Relaxed structures from a DFT study of these cases:
- a 2-atom Al cluster on Cu(100)
- a single Al adatom on Cu(100)
- a 3-atom Al cluster on Cu(100)
- a 4-atom Al cluster on Cu(100)
- a 5-atom Al cluster on Cu(100)
- a 6-atom Al cluster on Cu(100)

They can include metastable forms and reference structures, such as a clean host or a free molecule. Learned potentials proposed many of the starting structures, and made any amorphous part.

A slab (Al6Cu80), relaxed in PBEsol with the first 32 atoms held:
86
Lattice="10.08 0 0 0 10.08 0 0 0 25.623" pbc="T T F"
Cu 0 0 2.002
Cu 2.52 0 2.002
Cu 5.04 0 2.002
Cu 7.56 0 2.002
Cu 0 2.52 2.002
Cu 2.52 2.52 2.002
Cu 5.04 2.52 2.002
Cu 7.56 2.52 2.002
Cu 0 5.04 2.002
Cu 2.52 5.04 2.002
Cu 5.04 5.04 2.002
Cu 7.56 5.04 2.002
Cu 0 7.56 2.002
Cu 2.52 7.56 2.002
Cu 5.04 7.56 2.002
Cu 7.56 7.56 2.002
Cu 1.26 1.26 3.783
Cu 3.78 1.26 3.783
Cu 6.3 1.26 3.783
Cu 8.82 1.26 3.783
Cu 1.26 3.78 3.783
Cu 3.78 3.78 3.783
Cu 6.3 3.78 3.783
Cu 8.82 3.78 3.783
Cu 1.26 6.3 3.783
Cu 3.78 6.3 3.783
Cu 6.3 6.3 3.783
Cu 8.82 6.3 3.783
Cu 1.26 8.82 3.783
Cu 3.78 8.82 3.783
Cu 6.3 8.82 3.783
Cu 8.82 8.82 3.783
Cu 5.035 0 5.555
Cu -0.001 2.527 5.567
Cu 2.524 2.517 5.556
Cu 5.042 2.526 5.574
Cu 7.558 2.529 5.571
Cu 2.523 5.039 5.556
Cu 5.04 5.035 5.568
Cu 7.566 5.046 5.577
Cu 10.073 5.045 5.581
Cu 2.518 7.564 5.563
Cu 5.043 7.557 5.572
Cu 7.563 7.555 5.579
Cu 10.076 7.555 5.575
Cu 0.003 10.075 5.563
Cu 2.517 10.074 5.567
Cu 7.562 10.078 5.564
Cu 1.26 1.265 7.338
Cu 3.778 1.254 7.346
Cu 6.301 1.264 7.337
Cu 8.82 1.266 7.332
Cu 1.26 3.78 7.34
Cu 3.784 3.781 7.346
Cu 1.261 6.292 7.347
Cu 3.783 6.296 7.345
Cu 3.784 8.815 7.349
Cu 6.299 8.826 7.342
Cu 6.307 3.791 7.375
Cu 8.814 3.788 7.374
Cu 6.296 6.288 7.361
Cu 8.823 6.308 7.403
Cu 1.252 8.814 7.36
Cu 8.82 8.815 7.363
Cu 0.028 0.041 9.101
Cu 2.525 -0.001 9.075
Cu 7.534 0.04 9.114
Cu 0.034 2.496 9.112
Cu 2.514 2.526 9.081
Cu 4.999 2.477 9.105
Cu 7.562 2.461 9.149
Cu 2.524 5.038 9.084
Cu 2.535 7.551 9.086
Cu 4.994 7.578 9.124
Cu 7.491 7.615 9.149
Cu 5.043 10.074 9.085
Cu 0.091 5.011 9.178
Cu 4.961 5.041 9.169
Cu 7.567 5.051 9.163
Cu 0.082 7.552 9.16
Al 6.166 3.634 10.828
Al 8.845 8.942 10.758
Al 8.94 3.62 10.869
Al 8.979 6.312 10.916
Al 6.178 6.411 10.883
Al 7.508 4.963 12.647
